Relaxed surfaces of Cs4B5C25 (Amm2)

Miller indices refer to the conventional cell with roughly a = 6.0 Å, b = 12.7 Å, c = 13.2 Å. A slab's termination, or an adsorbate's site, needn't be the most stable one. Unless it was free, the lattice is the bulk crystal's, which may come from another functional.

A (100) slab (10 B, 50 C and 8 Cs atoms), relaxed in r2SCAN with the first 4 atoms held:
68
Lattice="9.1758 0 0 -0.3366 9.1696 0 0 0 28.4498" pbc="T T F"
Cs 5.902 3.156 14.225
Cs 1.131 4.515 14.225
Cs 4.369 7.874 14.225
Cs -0.194 9.032 14.225
Cs 0.833 4.236 8.467
Cs 4.637 8.181 8.467
C 0.668 8.201 11.127
C 1.33 0.409 11.155
B 2.81 0.827 11.203
C 8.099 1.038 11.198
C 0.304 1.399 11.197
C 5.639 1.666 11.221
C 7.036 2.062 11.212
C 3.222 2.297 11.218
C 4.603 2.683 11.196
C 2.19 3.284 11.24
C 7.381 3.474 11.221
C 4.94 4.083 11.185
C 6.327 4.471 11.196
C 2.504 4.677 11.216
C 3.895 5.09 11.201
C 0.02 5.259 11.237
C 1.428 5.641 11.203
C 6.662 5.866 11.218
B 8.116 6.331 11.203
C 4.257 6.495 11.216
C 5.638 6.861 11.24
B 1.783 7.127 11.16
C 3.254 7.536 11.203
C 8.479 7.826 11.155
C 7.452 8.814 11.197
C 3.585 8.957 11.237
C 5.277 0.249 11.272
B 0.709 2.851 11.271
C 8.784 3.887 11.272
B 6.016 8.356 11.271
B 1.808 7.102 17.114
C 1.352 0.39 17.226
B 2.833 0.808 17.249
C 8.12 1.018 17.24
C 5.656 1.641 17.228
C 7.06 2.04 17.206
C 7.407 3.458 17.228
C 1.447 5.624 17.232
B 8.136 6.309 17.249
C 3.273 7.517 17.232
C 8.499 7.804 17.226
C 0.69 8.18 17.15
C 5.295 0.227 17.271
C 0.327 1.382 17.263
C 3.238 2.282 17.273
C 4.619 2.664 17.255
B 0.731 2.839 17.293
C 2.211 3.27 17.292
C 8.807 3.87 17.271
C 4.956 4.068 17.266
C 6.346 4.456 17.255
C 2.521 4.659 17.279
C 3.911 5.075 17.272
C 0.042 5.242 17.262
C 6.678 5.85 17.273
C 4.276 6.479 17.279
C 5.653 6.841 17.292
B 6.029 8.335 17.293
C 7.47 8.792 17.263
C 3.602 8.935 17.262
Cs 6.27 2.801 20.023
Cs 1.345 7.548 19.978

A (100) slab (10 B, 50 C and 8 Cs atoms), relaxed in r2SCAN with the first 34 atoms held:
68
Lattice="9.1758 0 0 -0.3366 9.1696 0 0 0 25.4323" pbc="T T F"
Cs 5.902 3.156 11.207
Cs 1.131 4.515 11.207
Cs 4.369 7.874 11.207
Cs -0.194 9.032 11.207
C 5.282 0.241 14.225
C 1.34 0.402 14.225
B 2.82 0.82 14.225
C 8.105 1.032 14.225
C 0.313 1.395 14.225
C 5.643 1.657 14.225
C 7.044 2.055 14.225
C 3.226 2.292 14.225
C 4.608 2.676 14.225
B 0.717 2.85 14.225
C 2.197 3.28 14.225
C 7.39 3.469 14.225
C 8.793 3.882 14.225
C 4.944 4.079 14.225
C 6.334 4.467 14.225
C 2.508 4.671 14.225
C 3.899 5.086 14.225
C 0.028 5.253 14.225
C 1.434 5.635 14.225
C 6.667 5.862 14.225
B 8.124 6.322 14.225
C 4.263 6.492 14.225
C 5.642 6.854 14.225
B 1.792 7.118 14.225
C 3.261 7.53 14.225
C 8.486 7.816 14.225
C 0.678 8.191 14.225
B 6.017 8.349 14.225
C 7.457 8.805 14.225
C 3.591 8.949 14.225
C 5.138 0.381 8.221
C 1.182 0.54 8.175
B 2.675 0.957 8.196
C 7.962 1.17 8.206
C 0.164 1.526 8.199
C 5.499 1.799 8.207
C 6.894 2.199 8.201
C 3.088 2.439 8.22
C 4.463 2.818 8.207
B 0.573 2.988 8.192
C 2.063 3.42 8.204
C 7.243 3.608 8.207
C 8.647 4.022 8.221
C 4.798 4.22 8.2
C 6.187 4.606 8.207
C 2.368 4.808 8.192
C 3.758 5.223 8.199
C -0.106 5.382 8.211
C 1.291 5.766 8.196
C 6.515 5.995 8.22
B 7.981 6.462 8.196
C 4.122 6.627 8.192
C 5.497 6.983 8.204
B 1.649 7.256 8.173
C 3.125 7.668 8.196
C 8.343 7.968 8.175
C 0.526 8.338 8.157
B 5.875 8.487 8.192
C 7.32 8.949 8.199
C 3.457 9.078 8.211
Cs 5.848 3.208 17.114
Cs 1.124 4.462 17.078
Cs 4.421 7.883 17.078
Cs -0.174 9.013 17.08
